Relaxed structures from a DFT study of gaseous NbCl4(NHMe); name: tetrachloro(methylamido)niobium

They can include metastable forms and fragments. An ion may have rearranged or come apart. Learned potentials proposed many of the starting structures.

The neutral form of NbCl4(NHMe) (1 C, 4 Cl, 4 H, 1 N and 1 Nb atoms, singlet), relaxed in ωB97X-D3(BJ):
11
pbc="F F F"
Nb -0.934 0.314 1.002
Cl -2.439 1.964 0.525
Cl -2.552 -1.328 0.696
Cl 0.795 1.84 1.117
Cl -0.469 -0.453 3.102
C 1.272 -0.195 -1.146
N 0.009 -0.487 -0.467
H 2.108 -0.256 -0.448
H 1.426 -0.921 -1.946
H 1.254 0.807 -1.576
H -0.47 -1.286 -0.86

The cation of NbCl4(NHMe) (1 C, 4 Cl, 4 H, 1 N and 1 Nb atoms, charge +1, doublet), relaxed in ωB97X-D3(BJ):
11
pbc="F F F"
Nb 1.421 -0.119 0.759
Cl 0.892 -1.866 2.033
Cl 0.631 1.882 1.32
Cl 3.505 0.145 1.479
Cl 1.867 -0.46 -1.392
C -1.417 0.358 -0.964
N -0.721 -0.404 0.025
H -2.349 0.751 -0.535
H -0.805 1.17 -1.35
H -1.719 -0.309 -1.785
H -1.304 -1.149 0.408

The anion of NbCl4(NHMe) (1 C, 4 Cl, 4 H, 1 N and 1 Nb atoms, charge -1, doublet), relaxed in ωB97X-D3(BJ):
11
pbc="F F F"
Nb -0.949 0.388 0.978
Cl -2.581 1.873 0.154
Cl -2.535 -1.453 0.82
Cl 0.655 2.199 1.098
Cl -0.342 -0.301 3.146
C 1.277 -0.251 -1.124
N 0.039 -0.529 -0.419
H 2.011 -1.052 -0.965
H 1.106 -0.158 -2.204
H 1.705 0.682 -0.763
H -0.386 -1.398 -0.722

The neutral form of NbCl3(NHMe) (1 C, 3 Cl, 4 H, 1 N and 1 Nb atoms, doublet), relaxed in ωB97X-D3(BJ):
10
pbc="F F F"
Nb 0.996 1.093 0.134
Cl 0.752 3.274 -0.512
Cl 1.165 0.924 2.417
Cl 2.572 0.036 -1.158
C -0.827 -1.25 -0.03
N -0.626 0.173 -0.279
H 0.079 -1.678 0.409
H -1.032 -1.787 -0.961
H -1.649 -1.415 0.672
H -1.431 0.63 -0.692

The cation of NbCl3(NHMe) (1 C, 3 Cl, 4 H, 1 N and 1 Nb atoms, charge +1, singlet), relaxed in ωB97X-D3(BJ):
10
pbc="F F F"
Nb -0.312 1.3 0.52
Cl -0.003 3.306 -0.327
Cl 0.787 0.982 2.419
Cl -2.451 0.831 0.867
C 0.244 -1.404 -0.364
N 0.329 0.031 -0.693
H -0.218 -1.538 0.618
H 1.247 -1.832 -0.336
H -0.371 -1.913 -1.108
H 0.748 0.237 -1.597

The anion of NbCl3(NHMe) (1 C, 3 Cl, 4 H, 1 N and 1 Nb atoms, charge -1, triplet), relaxed in ωB97X-D3(BJ):
10
pbc="F F F"
Nb 1.134 0.977 0.189
Cl 0.376 3.139 -0.594
Cl 1.619 1.135 2.538
Cl 2.998 0.248 -1.137
C -0.981 -1.275 -0.064
N -0.595 0.106 -0.256
H -0.147 -1.829 0.38
H -1.234 -1.781 -1.008
H -1.837 -1.387 0.617
H -1.332 0.668 -0.665
